Relaxed structures: P4/mmm BaNb4O6(001) on Fm-3m Au(100)

1 cell of BaNb4O6(001) on 2 of Au(100), with [010] along [001]; the film is strained by −1.7% and −1.7% in the plane and +1.3% along its normal. The learned potential PET-MAD placed the film on the substrate, for up to three pairs of terminations. DFT then relaxed up to 6 Å on each side of the interface, with the rest of the substrate held and the rest of the film rigid, and the same atoms of each slab alone.

The interface (12 Au, 2 Ba, 8 Nb and 12 O atoms), relaxed in r2SCAN+rVV10:
34
Lattice="2.9074 2.9074 0 -2.9074 2.9074 0 0 0 43.2" pbc="T T F"
Au -1.451 4.355 7.606
Au 1.456 4.355 7.606
Au 0.001 2.9 9.643
Au 0.001 5.807 9.643
Au -1.447 1.457 11.711
Au -1.447 4.364 11.711
Au 0.006 0.008 13.737
Au 0.006 2.915 13.737
Au -1.45 1.466 15.771
Au 1.458 1.466 15.766
Au 0.003 0.015 17.846
Au 0.002 2.922 17.846
Ba 1.452 1.474 20.752
O -1.461 1.472 21.065
O -0.006 0.019 23.015
Nb -1.459 1.474 22.999
O -0.006 2.927 23.015
Nb -0.006 0.02 25.141
O 1.448 1.474 25.117
Nb -0.006 2.927 25.141
Nb -1.459 1.474 27.182
O -0.007 0.019 27.262
O -0.005 2.928 27.261
O -1.46 1.474 29.286
Ba 1.45 1.474 29.287
O -0.006 0.019 31.297
O -0.003 2.926 31.297
Nb -1.458 1.473 31.355
O 1.449 1.471 33.339
Nb 0.001 0.014 33.462
Nb -0.006 2.926 33.464
Nb -1.456 1.479 35.415
O -0.004 0.021 35.533
O -0.006 2.929 35.534

The strained slab of P4/mmm BaNb4O6(001) alone (2 Ba, 8 Nb and 12 O atoms), relaxed in r2SCAN+rVV10:
22
Lattice="2.9074 2.9074 0 -2.9074 2.9074 0 0 0 28" pbc="T T F"
O -1.463 1.472 6.735
Ba 1.447 1.475 6.85
O -0.007 0.02 8.737
O -0.008 2.928 8.737
Nb -1.461 1.474 8.797
Nb -0.007 0.02 10.873
O 1.446 1.474 10.857
Nb -0.007 2.927 10.873
Nb -1.461 1.474 12.908
O -0.009 0.019 12.988
O -0.006 2.928 12.987
O -1.462 1.474 15.012
Ba 1.448 1.474 15.013
O -0.008 0.019 17.023
O -0.005 2.926 17.023
Nb -1.46 1.473 17.081
O 1.448 1.471 19.065
Nb -0.001 0.014 19.188
Nb -0.008 2.926 19.19
Nb -1.458 1.479 21.141
O -0.006 0.021 21.259
O -0.008 2.929 21.26

The interface (12 Au, 2 Ba, 8 Nb and 12 O atoms), relaxed in r2SCAN+rVV10:
34
Lattice="2.9074 2.9074 0 -2.9074 2.9074 0 0 0 40.96" pbc="T T F"
Au -1.451 4.355 6.694
Au 1.456 4.355 6.694
Au 0.001 2.9 8.73
Au 0.001 5.807 8.73
Au -1.447 1.457 10.798
Au -1.447 4.364 10.798
Au 0.003 0.014 12.816
Au 0.004 2.921 12.839
Au -1.457 1.483 14.864
Au 1.454 1.481 14.864
Au -0.007 0.042 16.916
Au -0.006 2.946 16.935
Nb -0.049 0.147 19.69
O -1.502 1.6 19.734
O 1.404 1.601 19.734
Nb -1.504 1.602 21.783
Nb 1.404 1.602 21.783
O -0.05 3.056 21.835
Nb -0.05 0.15 23.85
O -1.504 1.604 23.935
O 1.403 1.605 23.935
O -0.052 0.151 25.95
Ba -0.05 3.059 25.951
O -1.504 1.606 27.975
O 1.403 1.605 27.976
Nb -0.051 0.15 28.056
Nb -1.502 1.6 30.093
Nb 1.406 1.61 30.093
O -0.054 3.057 30.125
Nb -0.052 0.152 32.157
O -1.504 1.606 32.238
O 1.4 1.605 32.238
Ba -0.047 3.063 34.135
O -0.063 0.147 34.222

The strained slab of P4/mmm BaNb4O6(001) alone (2 Ba, 8 Nb and 12 O atoms), relaxed in r2SCAN+rVV10:
22
Lattice="2.9074 2.9074 0 -2.9074 2.9074 0 0 0 28" pbc="T T F"
O -1.515 1.625 6.746
O 1.392 1.626 6.746
Nb -0.061 0.172 6.832
Nb -1.515 1.626 8.813
Nb 1.393 1.625 8.813
O -0.061 3.079 8.874
Nb -0.061 0.172 10.897
O -1.515 1.626 10.958
O 1.392 1.625 10.958
O -0.063 0.171 12.988
Ba -0.06 3.079 12.989
O -1.515 1.626 15.013
O 1.392 1.625 15.014
Nb -0.062 0.171 15.094
Nb -1.513 1.621 17.131
Nb 1.396 1.631 17.131
O -0.065 3.077 17.163
Nb -0.063 0.173 19.195
O -1.515 1.627 19.276
O 1.389 1.625 19.276
Ba -0.058 3.083 21.173
O -0.074 0.167 21.26
